Relaxed structures from a DFT study of an O vacancy holding one H in amorphous InGaZnO4 (cooled at 3 K/ps)

They can include metastable forms and reference structures, such as a clean host or a free molecule. Learned potentials proposed many of the starting structures, and made any amorphous part.

A periodic cell (Ga24HIn24O95Zn24, charge +1), relaxed in r2SCAN:
168
Lattice="12.8984 0 0 0 12.8984 0 0 0 12.8984" pbc="T T T"
Zn 5.837 8.425 0.006
O 1.352 2.93 0.175
Zn 3.36 6.593 0.204
O 9.694 11.946 0.16
Ga 7.864 12.216 0.341
O 11.323 1.37 0.362
O 7.719 4.297 0.394
Zn 8.017 6.345 0.406
O 12.664 7.093 0.382
O 4.47 2.142 0.584
O 11.523 4.055 0.611
O 5.829 12.228 0.625
Ga 10.929 7.689 0.811
O 7.789 1.051 1.06
O 9.725 6.41 1.143
O 4.853 9.521 1.232
Zn 5.906 4.814 1.285
Ga 0.948 12.269 1.306
O 7.652 10.644 1.446
In 12.704 2.421 1.538
In 2.961 3.368 1.501
O 4.006 5.169 1.547
O 6.448 6.854 1.473
O 12.138 11.617 1.625
Zn 10.62 12.897 1.628
O 2.644 7.653 1.671
O 1.085 5.082 1.813
In 5.764 1.099 1.919
In 8.42 2.831 1.866
Zn 2.998 9.514 1.87
O 2.398 11.338 1.868
Ga 5.913 10.689 2.111
Zn 10.792 5.041 2.153
O 10.746 8.914 2.194
In 0.692 7.22 2.348
O 0.899 0.863 2.408
Zn 9.036 9.833 2.373
O 6.473 3.16 2.627
Zn 3.52 6.45 3.003
O 10.169 1.25 3.125
H 4.233 1.591 3.148
O 11.732 6.504 3.114
O 5.256 12.136 3.149
O 9.514 3.955 3.176
O 0.589 9.135 3.237
O 12.238 3.481 3.285
In 11.818 10.416 3.284
O 2.184 3.225 3.446
In 6.751 7.589 3.388
Zn 3.327 11.891 3.432
Ga 0.869 4.532 3.65
O 9.817 11.203 3.729
O 8.751 8.368 3.785
O 6.202 9.59 3.753
O 7.141 0.957 3.896
O 1.79 6.212 4.039
Ga 10.512 7.595 3.964
O 3.286 9.868 4.083
Zn 8.914 0.083 4.192
Zn 0.748 0.343 4.238
Ga 11.029 2.476 4.256
O 4.783 7.024 4.284
Ga 6.375 2.638 4.504
O 7.128 5.832 4.456
In 3.426 2.222 4.804
O 4.896 3.798 4.779
Ga 6.073 12.545 4.839
O 2.608 0.089 4.937
O 12.837 11.478 4.882
In 8.787 4.795 5.014
Ga 4.868 9.647 5.03
In 1.424 9.741 5.02
Ga 5.429 5.519 5.141
O 11.086 9.034 5.126
O 12.376 1.436 5.282
In 9.01 9.949 5.346
O 10.168 6.364 5.392
O 7.624 11.64 5.437
O 5.297 1.253 5.668
O 10.416 3.471 5.71
O 0.297 4.789 5.65
O 7.527 3.253 5.82
Ga 1.381 6.34 5.833
O 4.888 11.407 5.76
O 9.571 0.619 6.073
O 0.682 8.036 6.168
In 11.456 12.531 6.189
Zn 0.54 2.784 6.388
Zn 11.385 5.091 6.352
Ga 3.314 12.068 6.448
O 2.443 2.848 6.506
Zn 9.155 2.357 6.725
O 8.031 8.663 6.66
O 5.121 8.852 6.659
Ga 11.941 8.733 6.772
O 2.236 10.595 6.79
O 2.79 6.136 6.92
O 5.392 5.562 6.977
Zn 9.103 7.146 6.98
O 10.107 10.971 7.016
In 8.251 12.265 7.338
O 8.55 5.377 7.387
Ga 5.245 1.29 7.57
In 3.356 4.23 7.8
In 6.79 4.199 7.777
In 4.326 7.266 7.778
O 10.778 7.824 7.827
Ga 6.64 9.115 7.764
O 3.774 0.204 7.871
O 12.509 2.605 8.08
O 5.063 3.024 8.131
O 12.673 9.796 8.133
O 12.137 12.571 8.123
O 6.86 0.723 8.187
O 8.554 2.899 8.432
O 11.401 5.149 8.366
Ga 1.616 9.889 8.393
O 7.124 10.728 8.476
O 1.52 4.689 8.853
O 5.978 7.882 8.965
O 2.678 8.374 8.997
In 11.015 11.009 9.021
Ga 12.585 1.101 9.143
Ga 12.752 4.066 9.145
In 9.275 4.715 9.326
Ga 11.378 6.844 9.257
O 9.116 12.54 9.322
O 3.995 5.734 9.453
Zn 2.954 12.845 9.6
In 1.946 6.491 9.78
O 2.28 10.959 9.76
O 1.329 0.937 9.907
In 8.045 1.433 9.875
O 7.176 4.929 9.892
Ga 8.03 11.121 10.019
O 0.023 7.274 10.095
O 9.876 6.507 10.24
O 9.41 9.95 10.3
O 11.372 1.371 10.496
In 5.916 6.558 10.583
O 3.33 2.74 10.911
O 12.336 4.179 10.916
In 3.39 9.293 10.915
O 11.921 11.235 10.934
O 8.994 3.22 11.008
Zn 9.116 8.104 11.03
O 4.299 0.127 11.055
O 6.482 2.177 11.132
Zn 3.74 4.555 11.123
O 5.222 10.093 11.257
Zn 1.001 11.171 11.283
O 7.283 12.094 11.375
Ga 7.119 3.885 11.543
Zn 1.705 1.762 11.575
Ga 4.723 1.838 11.647
Zn 12.877 8.347 11.743
In 10.87 2.931 11.828
O 2.169 5.704 11.768
O 4.378 7.569 11.764
O 7.408 7.582 11.841
Ga 5.418 11.782 11.776
Zn 11.887 0.093 11.869
O 1.556 9.406 11.933
O 5.496 4.879 11.962
O 10.818 8.642 12.129
Zn 10.452 10.518 12.093
O 0.967 12.771 12.426
In 0.375 5.023 12.687

A periodic cell (Ga24HIn24O95Zn24, charge +1), relaxed in HSE06:
168
Lattice="12.8984 0 0 0 12.8984 0 0 0 12.8984" pbc="T T T"
O 1.366 2.928 0.201
Zn 3.346 6.612 0.194
O 9.697 11.943 0.185
O 11.324 1.387 0.366
O 7.691 4.311 0.356
Zn 7.983 6.395 0.408
O 12.661 7.101 0.384
Ga 7.871 12.21 0.362
O 4.482 2.112 0.591
O 11.538 4.05 0.596
O 5.832 12.232 0.642
Ga 10.931 7.707 0.816
O 7.798 1.05 1.081
O 9.724 6.419 1.059
O 4.874 9.514 1.247
Zn 5.883 4.849 1.272
Ga 0.946 12.265 1.326
In 12.705 2.426 1.536
In 2.985 3.333 1.499
O 3.97 5.151 1.517
O 6.46 6.791 1.531
O 7.651 10.65 1.468
Zn 10.639 0.011 1.635
O 2.624 7.655 1.676
O 12.144 11.611 1.652
In 8.36 2.877 1.806
O 1.048 5.101 1.82
In 5.775 1.083 1.93
Zn 3.022 9.508 1.888
O 2.388 11.329 1.893
Zn 10.764 5.059 2.099
Ga 5.924 10.674 2.139
O 10.732 8.925 2.196
O 0.88 0.862 2.418
In 0.675 7.22 2.353
Zn 9.026 9.84 2.412
O 6.45 3.139 2.623
Zn 3.499 6.428 2.989
H 4.233 1.574 3.149
O 9.472 3.973 3.088
O 11.691 6.523 3.077
O 10.242 1.196 3.192
O 5.272 12.126 3.161
O 12.253 3.453 3.294
O 0.564 9.12 3.263
In 11.808 10.408 3.295
O 2.208 3.235 3.433
In 6.742 7.574 3.403
Zn 3.342 11.898 3.435
Ga 0.872 4.522 3.637
O 8.741 8.367 3.804
O 6.19 9.567 3.766
O 9.816 11.181 3.771
O 7.149 0.946 3.91
O 1.769 6.202 4.037
Ga 10.496 7.596 3.971
O 3.283 9.869 4.102
Zn 8.931 0.084 4.22
Zn 0.75 0.325 4.247
Ga 11.102 2.415 4.289
O 4.777 6.984 4.264
Ga 6.38 2.622 4.501
O 7.143 5.86 4.517
In 3.438 2.232 4.798
O 4.913 3.788 4.777
O 2.614 0.097 4.938
In 8.798 4.769 4.934
O 12.821 11.468 4.895
Ga 6.084 12.543 4.851
In 1.421 9.741 5.017
Ga 4.866 9.657 5.044
Ga 5.436 5.507 5.141
O 11.075 9.017 5.143
O 12.415 1.418 5.333
O 10.153 6.332 5.37
In 9.017 9.947 5.375
O 7.626 11.636 5.466
O 5.3 1.252 5.664
O 10.409 3.458 5.664
O 0.293 4.791 5.659
O 7.538 3.268 5.792
Ga 1.38 6.335 5.829
O 4.886 11.411 5.764
O 9.584 0.611 6.11
O 0.695 8.039 6.161
In 11.46 12.52 6.212
Zn 0.576 2.797 6.415
Zn 11.367 5.07 6.353
Ga 3.314 12.077 6.443
O 2.478 2.868 6.497
Zn 9.148 2.37 6.706
O 8.046 8.672 6.69
O 5.127 8.85 6.662
Ga 11.953 8.715 6.77
O 2.228 10.608 6.78
O 2.793 6.146 6.91
O 5.379 5.559 6.976
Zn 9.101 7.129 6.952
O 10.106 10.978 7.044
O 8.551 5.376 7.408
In 8.251 12.267 7.356
Ga 5.246 1.305 7.561
In 6.799 4.217 7.753
In 3.375 4.252 7.784
In 4.324 7.267 7.769
O 10.804 7.776 7.798
Ga 6.642 9.116 7.775
O 3.778 0.215 7.861
O 12.554 2.597 8.104
O 5.078 3.04 8.112
O 12.672 9.79 8.126
O 12.131 12.57 8.139
O 6.856 0.728 8.176
O 8.54 2.917 8.415
O 11.395 5.117 8.38
Ga 1.614 9.89 8.376
O 7.13 10.724 8.495
O 1.527 4.694 8.838
O 5.957 7.885 8.967
O 2.661 8.369 8.982
In 11.031 10.998 9.023
Ga 12.606 1.092 9.155
Ga 12.765 4.065 9.156
Ga 11.377 6.82 9.246
In 9.258 4.728 9.328
O 9.086 12.579 9.341
O 3.981 5.741 9.438
Zn 2.975 12.839 9.595
O 2.286 10.951 9.744
In 8.037 1.472 9.84
In 1.939 6.485 9.768
O 1.338 0.902 9.933
O 7.167 4.941 9.888
Ga 8.048 11.138 10.023
O 0.019 7.259 10.078
O 9.87 6.517 10.223
O 9.431 9.971 10.283
O 11.406 1.387 10.507
In 5.899 6.56 10.579
O 3.341 2.728 10.936
O 12.364 4.177 10.927
In 3.347 9.286 10.881
O 11.92 11.255 10.927
O 9.014 3.235 10.987
Zn 9.125 8.112 11.031
O 4.325 0.126 11.054
O 6.495 2.181 11.125
Zn 3.719 4.555 11.107
O 5.159 10.095 11.306
Zn 0.998 11.184 11.272
O 7.28 12.021 11.417
Ga 7.103 3.901 11.519
Zn 1.722 1.748 11.596
Ga 4.74 1.833 11.653
O 4.348 7.581 11.73
Zn 12.864 8.33 11.73
In 10.884 2.942 11.816
O 2.155 5.711 11.755
O 7.377 7.63 11.824
Ga 5.42 11.786 11.801
Zn 11.901 0.108 11.879
O 5.478 4.89 11.932
O 1.535 9.408 11.896
O 10.813 8.656 12.134
Zn 10.461 10.536 12.087
O 0.97 12.762 12.45
In 0.381 5.028 12.698
Zn 5.801 8.597 12.738

A periodic cell (Ga24HIn24O95Zn24, charge +1), relaxed in r2SCAN:
168
Lattice="12.8984 0 0 0 12.8984 0 0 0 12.8984" pbc="T T T"
O 1.322 2.944 0.127
Zn 5.858 8.322 0.115
O 9.702 11.919 0.126
Zn 3.349 6.641 0.205
O 11.359 1.355 0.325
Ga 7.877 12.188 0.284
O 7.737 4.277 0.432
Zn 8.047 6.32 0.425
O 12.684 7.078 0.416
O 11.516 4.04 0.631
O 5.813 12.18 0.57
O 4.412 2.063 0.671
Ga 10.954 7.703 0.847
O 7.78 1.053 0.904
O 9.748 6.42 1.157
O 4.822 9.541 1.168
Zn 5.915 4.808 1.253
Ga 0.952 12.31 1.3
In 2.922 3.432 1.435
In 12.715 2.406 1.533
O 4.029 5.188 1.517
O 6.474 6.855 1.502
O 7.649 10.691 1.48
Zn 10.585 0.016 1.587
O 12.135 11.684 1.645
O 2.652 7.633 1.703
In 5.868 1.054 1.822
O 1.116 5.009 1.838
O 2.377 11.321 1.829
In 8.447 2.778 1.88
Zn 2.966 9.502 1.857
Ga 5.869 10.72 2.057
Zn 10.796 5.044 2.162
O 10.753 8.947 2.207
O 1.001 0.907 2.387
In 0.709 7.175 2.391
Zn 9.048 9.87 2.38
O 6.434 3.066 2.606
O 9.878 1.371 2.878
Zn 3.542 6.42 3.01
O 11.729 6.509 3.113
O 5.185 12.238 3.088
O 9.519 3.976 3.21
O 0.603 9.106 3.216
O 12.264 3.442 3.304
In 11.865 10.443 3.284
O 2.365 3.223 3.439
In 6.756 7.591 3.429
Zn 3.258 11.883 3.407
Ga 0.927 4.439 3.691
O 6.154 9.606 3.692
O 8.75 8.371 3.776
O 9.847 11.229 3.757
O 7.121 0.925 3.874
Ga 10.522 7.602 3.977
Ga 10.872 2.495 4.127
O 1.826 6.152 4.06
O 3.281 9.874 4.062
Zn 8.921 0.092 4.176
Zn 0.701 0.483 4.282
O 4.785 7.003 4.307
Ga 6.368 2.613 4.512
O 7.116 5.808 4.469
O 4.877 3.766 4.745
O 11.79 0.997 4.753
Ga 6.058 12.53 4.801
O 2.673 0.128 4.898
O 0.031 11.414 4.895
In 3.319 2.28 5.026
In 1.425 9.743 5.015
Ga 4.86 9.655 5.01
In 8.792 4.805 5.056
O 11.086 9.037 5.128
H 1.005 2.02 5.196
Ga 5.418 5.482 5.156
In 9.003 9.939 5.336
O 10.197 6.359 5.403
O 7.578 11.578 5.407
O 5.254 1.273 5.63
O 10.412 3.445 5.698
O 0.354 4.792 5.689
O 4.891 11.409 5.727
O 7.516 3.248 5.817
Ga 1.415 6.352 5.854
O 9.416 0.58 6.094
In 11.348 12.433 6.105
O 0.686 8.039 6.153
Zn 11.414 5.034 6.338
Ga 3.323 12.073 6.421
Zn 0.749 2.898 6.519
O 8.036 8.62 6.628
O 5.148 8.856 6.631
Zn 9.171 2.336 6.732
O 2.657 2.91 6.83
Ga 11.954 8.748 6.769
O 2.292 10.581 6.789
O 5.36 5.531 7.001
O 2.762 6.192 7.026
Zn 9.152 7.144 6.994
O 10.079 10.927 7.013
In 8.185 12.24 7.321
O 8.57 5.375 7.393
Ga 5.234 1.319 7.574
Ga 6.667 9.092 7.742
O 3.781 0.205 7.848
In 6.834 4.199 7.789
In 4.329 7.318 7.778
O 10.796 7.849 7.841
In 3.501 4.326 7.988
O 12.082 12.615 8.039
O 12.544 2.652 8.056
O 12.69 9.826 8.116
O 6.826 0.696 8.195
O 5.175 3.016 8.242
O 8.576 2.885 8.444
O 11.419 5.16 8.362
Ga 1.63 9.915 8.39
O 7.132 10.699 8.463
O 6.01 7.857 8.941
O 1.549 4.699 8.951
O 2.695 8.401 9.018
In 11.018 11.043 8.995
Ga 12.585 1.113 9.078
Ga 12.767 4.09 9.17
In 9.304 4.7 9.341
Ga 11.388 6.853 9.258
O 9.111 12.522 9.3
O 4.03 5.785 9.531
Zn 2.95 12.853 9.575
In 1.943 6.533 9.793
O 2.272 10.981 9.765
O 1.331 0.963 9.86
In 8.014 1.41 9.87
O 7.207 4.937 9.915
Ga 8.043 11.098 10.001
O 0.022 7.303 10.105
O 9.886 6.505 10.238
O 9.42 9.933 10.303
O 11.398 1.393 10.456
In 5.955 6.572 10.595
O 12.29 4.218 10.925
In 3.412 9.307 10.929
O 11.936 11.24 10.904
O 4.284 0.157 11.045
O 3.341 2.785 10.997
O 8.993 3.206 11.021
Zn 9.139 8.093 11.051
O 5.236 10.133 11.097
O 6.475 2.175 11.171
Zn 3.746 4.603 11.203
Zn 1.012 11.157 11.292
O 7.286 12.103 11.331
Zn 1.697 1.759 11.544
Ga 7.149 3.875 11.558
Ga 4.719 1.839 11.693
Ga 5.415 11.785 11.703
Zn 11.919 0.103 11.817
In 10.873 2.919 11.828
O 2.159 5.741 11.794
O 4.418 7.585 11.788
Zn 12.892 8.339 11.772
O 7.435 7.565 11.873
O 1.578 9.396 11.948
O 5.533 4.881 11.99
O 10.848 8.633 12.147
Zn 10.478 10.507 12.061
O 0.983 12.776 12.403
In 0.357 5.023 12.693

A periodic cell (Ga24HIn24O95Zn24, charge +1), relaxed in HSE06:
168
Lattice="12.8984 0 0 0 12.8984 0 0 0 12.8984" pbc="T T T"
O 1.342 2.946 0.14
Zn 3.311 6.659 0.193
O 9.701 11.906 0.156
O 11.369 1.375 0.317
Ga 7.882 12.176 0.314
O 7.699 4.281 0.434
Zn 8.029 6.373 0.405
O 12.678 7.08 0.417
O 11.529 4.043 0.61
O 5.805 12.179 0.603
O 4.426 2.044 0.67
O 7.784 1.038 0.941
Ga 10.956 7.722 0.857
Zn 5.885 4.921 1.141
O 9.744 6.434 1.087
O 4.823 9.537 1.215
Ga 0.947 12.313 1.324
In 2.947 3.412 1.423
In 12.721 2.423 1.518
O 4.004 5.184 1.484
O 6.468 6.899 1.472
O 7.64 10.691 1.506
Zn 10.594 0.039 1.577
O 2.619 7.637 1.701
O 12.134 11.695 1.683
In 5.868 1.037 1.837
O 1.098 5.02 1.833
In 8.409 2.78 1.898
Zn 2.974 9.502 1.884
O 2.354 11.318 1.872
Zn 10.761 5.061 2.111
Ga 5.87 10.717 2.087
O 10.737 8.965 2.21
O 0.978 0.92 2.389
In 0.685 7.174 2.395
Zn 9.036 9.882 2.423
O 6.424 2.981 2.65
O 9.894 1.382 2.9
Zn 3.514 6.412 2.993
O 11.684 6.534 3.072
O 5.198 12.24 3.111
O 9.497 3.997 3.165
O 0.576 9.091 3.241
O 12.274 3.427 3.297
In 11.854 10.439 3.293
O 2.392 3.239 3.416
In 6.736 7.59 3.406
Zn 3.274 11.882 3.427
Ga 0.932 4.428 3.671
O 6.144 9.594 3.712
O 8.734 8.373 3.795
O 9.845 11.219 3.804
O 7.154 0.884 3.943
O 1.8 6.145 4.049
Ga 10.502 7.607 3.984
Ga 10.899 2.478 4.129
O 3.272 9.87 4.086
Zn 8.949 0.094 4.2
Zn 0.695 0.493 4.284
O 4.786 6.97 4.271
Ga 6.366 2.577 4.536
O 7.122 5.824 4.46
O 11.809 1.01 4.823
O 4.886 3.754 4.76
Ga 6.075 12.51 4.828
O 2.663 0.139 4.905
O 0.008 11.4 4.907
In 3.315 2.293 5.015
In 8.787 4.8 5.01
Ga 4.855 9.662 5.024
In 1.414 9.751 5.015
H 1.043 2.085 5.144
Ga 5.429 5.472 5.137
O 11.071 9.022 5.148
O 10.182 6.34 5.386
In 9.006 9.933 5.372
O 7.558 11.527 5.477
O 5.238 1.269 5.625
O 10.392 3.445 5.664
O 0.344 4.804 5.69
O 4.87 11.414 5.729
O 7.518 3.264 5.807
Ga 1.412 6.351 5.843
O 9.418 0.563 6.126
O 0.698 8.043 6.146
In 11.348 12.425 6.131
Zn 11.397 5.021 6.337
Ga 3.311 12.088 6.421
Zn 0.768 2.916 6.512
O 5.155 8.858 6.636
Zn 9.156 2.339 6.711
O 8.056 8.63 6.677
O 2.678 2.912 6.822
Ga 11.967 8.733 6.768
O 2.277 10.596 6.786
O 5.375 5.543 6.983
O 2.791 6.195 6.974
Zn 9.159 7.133 6.984
O 10.084 10.931 7.046
In 8.181 12.235 7.348
O 8.57 5.372 7.397
Ga 5.224 1.335 7.561
O 3.783 0.213 7.845
In 6.839 4.214 7.77
In 4.333 7.315 7.76
O 10.83 7.803 7.82
Ga 6.666 9.1 7.757
In 3.512 4.347 7.945
O 12.592 2.637 8.064
O 12.697 9.812 8.117
O 12.082 12.606 8.057
O 6.816 0.71 8.174
O 5.182 3.037 8.215
O 8.572 2.902 8.431
O 11.409 5.124 8.373
Ga 1.637 9.91 8.381
O 7.13 10.696 8.504
O 1.546 4.722 8.904
O 5.979 7.868 8.944
O 2.687 8.387 9.002
In 11.046 11.024 8.999
Ga 12.611 1.103 9.083
Ga 12.782 4.083 9.168
Ga 11.397 6.822 9.25
In 9.29 4.713 9.334
O 9.072 12.566 9.326
O 4.019 5.777 9.503
Zn 2.976 12.839 9.58
In 7.998 1.448 9.829
In 1.942 6.523 9.786
O 2.295 10.959 9.759
O 1.341 0.921 9.886
O 7.204 4.939 9.909
Ga 8.066 11.112 10.019
O 0.024 7.279 10.096
O 9.888 6.509 10.219
O 9.457 9.957 10.282
O 11.433 1.411 10.458
In 5.948 6.57 10.578
O 12.329 4.206 10.927
In 3.386 9.284 10.903
O 11.948 11.258 10.901
O 4.323 0.133 11.05
O 3.366 2.76 11.013
O 9.014 3.237 11.01
Zn 9.161 8.104 11.039
O 6.499 2.173 11.168
Zn 3.736 4.591 11.168
O 5.2 10.074 11.242
Zn 1.023 11.158 11.29
O 7.28 12.014 11.389
Ga 7.161 3.88 11.55
Zn 1.721 1.746 11.559
Ga 4.745 1.817 11.699
Ga 5.417 11.756 11.748
Zn 11.953 0.124 11.814
In 10.889 2.93 11.81
O 2.15 5.729 11.774
O 4.388 7.565 11.755
O 7.422 7.596 11.826
Zn 12.882 8.319 11.761
O 5.529 4.884 11.949
O 1.567 9.383 11.914
Zn 10.496 10.526 12.057
O 10.848 8.647 12.154
O 0.994 12.762 12.428
In 0.363 5.027 12.698
Zn 5.826 8.445 12.889

A periodic cell (Ga24HIn24O95Zn24, charge +1), relaxed in r2SCAN:
168
Lattice="12.8984 0 0 0 12.8984 0 0 0 12.8984" pbc="T T T"
O 1.393 2.929 0.138
Zn 5.848 8.322 0.074
Zn 3.323 6.684 0.219
O 9.688 11.955 0.18
O 11.354 1.358 0.392
O 4.54 2.416 0.415
O 7.724 4.282 0.396
Zn 8.063 6.315 0.408
O 12.68 7.087 0.395
Ga 7.858 12.239 0.379
O 11.558 4.037 0.623
O 5.791 12.203 0.727
Ga 10.943 7.679 0.823
O 7.724 1.107 0.974
Zn 5.889 4.834 1.196
O 9.759 6.382 1.167
O 4.846 9.477 1.219
Ga 0.932 12.201 1.299
In 12.777 2.398 1.524
In 2.971 3.454 1.494
O 4.024 5.248 1.547
O 6.493 6.849 1.474
O 7.674 10.67 1.496
Zn 10.616 12.895 1.646
O 2.648 7.723 1.701
O 12.127 11.618 1.683
In 5.662 1.241 1.808
O 1.125 5.051 1.809
In 8.439 2.811 1.869
O 2.466 11.466 1.943
Zn 3.033 9.603 2.029
Ga 5.925 10.615 2.09
Zn 10.835 5.017 2.166
O 10.76 8.891 2.213
O 1.007 0.835 2.406
In 0.716 7.23 2.36
Zn 9.043 9.805 2.402
Zn 3.284 0.185 2.71
O 6.507 3.125 2.662
Zn 3.542 6.521 3.017
O 10.084 1.229 3.123
O 11.777 6.48 3.13
O 9.565 3.913 3.186
O 0.623 9.17 3.211
O 12.278 3.432 3.276
In 11.815 10.392 3.328
O 4.98 11.792 3.3
In 6.793 7.528 3.412
O 2.236 3.226 3.46
Ga 0.889 4.522 3.66
H 4.279 11.185 3.657
O 6.999 0.765 3.802
O 8.777 8.326 3.801
O 6.243 9.522 3.767
O 9.812 11.171 3.76
O 1.81 6.207 4.038
Ga 10.537 7.561 3.972
O 3.356 9.695 4.107
Zn 8.848 0.023 4.19
Ga 11.001 2.469 4.216
Zn 0.757 0.3 4.26
O 4.824 6.984 4.316
O 7.136 5.747 4.433
Ga 6.374 2.527 4.495
O 4.905 3.72 4.768
O 2.625 0.179 4.908
In 3.389 2.246 4.905
O 12.836 11.466 4.903
Ga 6.018 12.442 4.884
In 8.793 4.741 5.029
In 1.487 9.754 4.99
Ga 5.439 5.446 5.138
O 11.107 9.008 5.128
Ga 4.91 9.523 5.07
O 12.349 1.412 5.257
O 10.176 6.325 5.381
In 9.018 9.91 5.368
O 7.611 11.589 5.456
O 0.307 4.782 5.638
O 5.278 1.197 5.655
O 10.434 3.438 5.714
O 7.542 3.154 5.789
Ga 1.414 6.327 5.839
O 4.896 11.307 5.846
O 9.543 0.573 6.059
O 0.725 8.034 6.153
In 11.441 12.514 6.187
Zn 11.398 5.073 6.345
Zn 0.491 2.76 6.381
Ga 3.308 12.079 6.372
O 2.389 2.854 6.586
Zn 9.178 2.313 6.723
O 8.051 8.63 6.69
O 5.162 8.777 6.699
Ga 11.985 8.718 6.766
O 2.217 10.625 6.769
O 2.814 6.079 6.927
O 5.435 5.524 6.969
Zn 9.124 7.107 6.971
O 10.1 10.946 7.033
O 8.559 5.331 7.352
In 8.244 12.223 7.356
Ga 5.244 1.25 7.572
O 3.76 0.187 7.843
In 6.801 4.15 7.772
In 4.352 7.201 7.79
O 10.806 7.8 7.8
Ga 6.663 9.084 7.801
In 3.324 4.181 7.907
O 12.494 2.594 8.096
O 5.066 2.99 8.111
O 12.683 9.783 8.138
O 12.105 12.567 8.129
O 6.867 0.703 8.179
O 8.578 2.877 8.422
O 11.389 5.136 8.366
Ga 1.631 9.89 8.372
O 7.126 10.703 8.507
O 1.487 4.718 8.88
O 5.997 7.852 8.99
O 2.688 8.373 8.988
In 11.006 10.987 9.027
Ga 12.574 1.085 9.152
Ga 12.735 4.059 9.153
Ga 11.38 6.84 9.249
In 9.29 4.703 9.309
O 9.099 12.516 9.351
O 3.991 5.726 9.462
Zn 2.961 12.822 9.579
O 2.276 10.957 9.749
In 1.944 6.515 9.79
O 1.324 0.909 9.911
In 8.07 1.423 9.864
O 7.198 4.917 9.874
O 0.01 7.262 10.112
Ga 7.993 11.118 10.068
O 9.87 6.509 10.22
O 9.383 9.949 10.336
O 11.368 1.356 10.514
In 5.95 6.553 10.593
O 3.324 2.811 10.735
O 12.334 4.165 10.928
In 3.401 9.301 10.911
O 11.904 11.215 10.937
O 6.494 2.201 11.05
O 9.017 3.222 11.007
Zn 9.123 8.098 11.036
O 4.274 0.174 11.088
Zn 3.746 4.6 11.173
O 5.196 10.163 11.224
Zn 0.993 11.156 11.261
O 7.253 12.098 11.431
Zn 1.727 1.829 11.504
Ga 4.718 1.926 11.512
Ga 7.155 3.879 11.528
Zn 12.866 8.351 11.747
In 10.88 2.916 11.849
O 2.175 5.733 11.787
O 4.396 7.576 11.761
Ga 5.381 11.818 11.839
Zn 11.897 0.079 11.878
O 5.531 4.896 11.947
O 7.433 7.556 11.863
O 1.554 9.392 11.91
O 10.819 8.639 12.148
Zn 10.43 10.519 12.102
O 0.944 12.726 12.434
In 0.377 5.029 12.683
